Relaxed crystal structures

KGdTe2 (R-3m), relaxed in PBE:
{"group": "R-3m", "cell": {"a": 4.548, "c": 24.696}, "sites": [["K", "3a", 0, 0, 0], ["Gd", "3b", 0, 0, 0.5], ["Te", "6c", 0, 0, 0.2365]]}

BaYbTe2 (R-3m), relaxed in PBE:
{"group": "R-3m", "cell": {"a": 4.704, "c": 23.32}, "sites": [["Ba", "3a", 0, 0, 0], ["Yb", "3b", 0, 0, 0.5], ["Te", "6c", 0, 0, 0.2404]]}

BaLaTe2 (R-3m), relaxed in PBE:
{"group": "R-3m", "cell": {"a": 4.723, "c": 23.77}, "sites": [["Ba", "3a", 0, 0, 0], ["La", "3b", 0, 0, 0.5], ["Te", "6c", 0, 0, 0.2432]]}

Ba2AsTe (R-3m), relaxed in PBE:
{"group": "R-3m", "cell": {"a": 4.784, "c": 24.879}, "sites": [["Te", "3a", 0, 0, 0], ["As", "3b", 0, 0, 0.5], ["Ba", "6c", 0, 0, 0.247]]}
